Relaxed crystal structures

MnHg (Pm-3m), relaxed in revTPSS:
{"group": "Pm-3m", "cell": {"a": 3.246}, "sites": [["Mn", "1a", 0, 0, 0], ["Hg", "1b", 0.5, 0.5, 0.5]]}
